Relaxed structures: Fm-3m Cu(100) on F-43m AlAs(100)

5 cells of Cu(100) on 2 of AlAs(100), with [031] along [001]; the film is strained by +0.4% and +0.4% in the plane and −0.5% along its normal. The learned potential PET-MAD placed the film on the substrate, for up to three pairs of terminations. DFT then relaxed up to 6 Å on each side of the interface, with the rest of the substrate held and the rest of the film rigid, and the same atoms of each slab alone.

The interface (14 Al, 14 As and 35 Cu atoms), relaxed in r2SCAN+rVV10:
63
Lattice="4.0073 4.0073 0 -4.0073 4.0073 0 0 0 44.8" pbc="T T F"
As -2.001 3.984 6.712
Al -3.483 4.006 8.504
Al -0.526 4.009 8.509
As 0.004 2.005 9.821
As 0 6.012 9.823
Al 2.005 5.987 11.249
Al 2.004 2.027 11.252
As -2.004 4.007 12.661
As 2.004 4.007 12.661
Al 0 0 14.078
Al 0 4.007 14.078
As 0 2.004 15.495
As 0 6.011 15.495
Al -2.004 2.004 16.912
Al 2.004 2.004 16.912
As -2.004 4.007 18.328
As 2.004 4.007 18.328
Al 0 0 19.745
Al 0 4.007 19.745
As -0.001 2.004 21.11
As -0.001 6.011 21.191
Al -1.944 2.008 22.568
Al 1.942 2 22.568
As -2.004 4.008 23.981
As 2.002 4.008 23.981
Al 0.008 4.476 25.405
Al -0.009 7.547 25.404
As -0.005 2.004 26.145
Cu -0.005 6.013 27.408
Cu 1.653 2.809 27.651
Cu -0.816 3.647 27.686
Cu -3.202 4.37 27.686
Cu 2.343 5.21 27.652
Cu -0.006 2.006 29.428
Cu -2.433 2.807 29.4
Cu 3.194 3.587 29.395
Cu 0.802 4.432 29.395
Cu -1.585 5.212 29.4
Cu 1.598 2.807 31.171
Cu -0.807 3.609 31.172
Cu -3.212 4.41 31.172
Cu 2.398 5.212 31.171
Cu -0.006 6.013 31.184
Cu -0.006 2.006 32.949
Cu -2.41 2.807 32.949
Cu 3.2 3.608 32.949
Cu 0.796 4.41 32.949
Cu -1.609 5.212 32.949
Cu 1.597 2.807 34.691
Cu -0.807 3.609 34.691
Cu -3.211 4.41 34.691
Cu 2.399 5.212 34.691
Cu -0.006 6.013 34.691
Cu -0.007 2.003 36.459
Cu -2.412 2.805 36.459
Cu 3.199 3.606 36.459
Cu 0.794 4.408 36.459
Cu -1.61 5.209 36.459
Cu 1.596 2.804 38.167
Cu -0.808 3.606 38.167
Cu -3.212 4.407 38.167
Cu 2.398 5.208 38.167
Cu -0.007 6.01 38.167

The slab of F-43m AlAs(100) alone (14 Al and 14 As atoms), relaxed in r2SCAN+rVV10:
28
Lattice="4.0073 4.0073 0 -4.0073 4.0073 0 0 0 33.6" pbc="T T F"
As -2.001 3.984 6.6
Al -3.483 4.006 8.393
Al -0.526 4.009 8.397
As 0.004 2.005 9.709
As 0 6.012 9.711
Al 2.004 2.027 11.14
Al 2.005 5.987 11.138
As -2.004 4.007 12.549
As 2.004 4.007 12.549
Al 0 0 13.966
Al 0 4.007 13.966
As 0 2.004 15.383
As 0 6.011 15.383
Al -2.004 2.004 16.8
Al 2.004 2.004 16.8
As -2.004 4.007 18.216
As 2.004 4.007 18.216
Al 0 0 19.633
Al 0 4.007 19.633
As 0.001 6.011 21.034
As -0.004 2.004 21.058
Al -1.982 6.011 22.457
Al 1.978 6.011 22.467
As -2.005 4.013 23.899
As 2.003 4.002 23.898
Al -0.002 0.536 25.224
Al -0.001 3.473 25.223
As -0.053 2.004 26.998

The strained slab of Fm-3m Cu(100) alone (35 Cu atoms), relaxed in r2SCAN+rVV10:
35
Lattice="4.0073 4.0073 0 -4.0073 4.0073 0 0 0 24" pbc="T T F"
Cu 1.597 2.808 6.751
Cu -0.807 3.609 6.751
Cu -3.212 4.411 6.75
Cu 2.398 5.212 6.751
Cu -0.006 6.013 6.751
Cu -0.006 2.006 8.467
Cu -2.41 2.808 8.466
Cu 3.2 3.609 8.467
Cu 0.795 4.411 8.468
Cu -1.609 5.212 8.467
Cu 1.597 2.808 10.237
Cu -0.807 3.609 10.237
Cu -3.211 4.411 10.237
Cu 2.399 5.212 10.236
Cu -0.005 6.014 10.237
Cu -0.005 2.006 12.002
Cu -2.409 2.808 12.002
Cu 3.201 3.609 12.002
Cu 0.796 4.411 12.002
Cu -1.608 5.212 12.002
Cu 1.598 2.808 13.745
Cu -0.806 3.61 13.745
Cu -3.211 4.411 13.745
Cu 2.4 5.213 13.745
Cu -0.005 6.014 13.745
Cu -0.007 2.004 15.513
Cu -2.411 2.806 15.513
Cu 3.199 3.607 15.513
Cu 0.795 4.409 15.513
Cu -1.61 5.21 15.513
Cu 1.597 2.805 17.221
Cu -0.807 3.606 17.221
Cu -3.212 4.408 17.221
Cu 2.398 5.209 17.221
Cu -0.006 6.011 17.221

The interface (14 Al, 14 As and 35 Cu atoms), relaxed in r2SCAN+rVV10:
63
Lattice="4.0073 4.0073 0 -4.0073 4.0073 0 0 0 43.2" pbc="T T F"
As -2.002 3.728 6.693
As 2.004 4.293 6.695
Al 2.007 2.007 6.871
Al -4.006 4.005 8.164
Al 0 4.005 8.165
As 0.015 2 9.614
As -0.015 6.009 9.614
Al -2.004 2.004 11.027
Al 2.004 2.004 11.027
As -2.004 4.007 12.444
As 2.004 4.007 12.444
Al 0 0 13.861
Al 0 4.007 13.861
As 0 2.004 15.278
As 0 6.011 15.278
Al -2.004 2.004 16.694
Al 2.004 2.004 16.694
As -2.004 4.007 18.111
As 2.004 4.007 18.111
Al 0 4.006 19.505
Al 4.007 4.006 19.536
As 0.018 2.027 20.933
As -0.02 5.985 20.932
Al 2.002 6.01 22.315
Al -2.004 6.009 22.392
As -2.314 3.982 23.773
As 2.309 4.03 23.77
Al -0.002 3.987 24.485
Cu -0.006 7.995 25.78
Cu -1.645 3.189 26.082
Cu 1.632 4.787 26.083
Cu 0.782 2.343 26.16
Cu -0.801 5.633 26.156
Cu -0.814 1.557 27.815
Cu 2.425 3.2 27.85
Cu -0.008 3.989 27.839
Cu 0.797 6.42 27.811
Cu -2.441 4.775 27.851
Cu 0.795 2.389 29.612
Cu -1.605 3.176 29.603
Cu 1.587 4.8 29.603
Cu -0.812 5.587 29.612
Cu -0.009 7.995 29.625
Cu -0.81 1.583 31.389
Cu 2.396 3.186 31.389
Cu -0.009 3.988 31.389
Cu -2.413 4.789 31.389
Cu 0.793 6.392 31.389
Cu 0.793 2.385 33.132
Cu -1.611 3.187 33.132
Cu 1.595 4.79 33.132
Cu -0.81 5.591 33.132
Cu -0.008 7.995 33.132
Cu -0.812 1.581 34.9
Cu 2.394 3.184 34.9
Cu -0.01 3.986 34.9
Cu -2.414 4.787 34.9
Cu 0.791 6.39 34.9
Cu 0.792 2.382 36.608
Cu -1.612 3.183 36.608
Cu 1.594 4.786 36.608
Cu -0.811 5.588 36.608
Cu -0.009 7.992 36.608
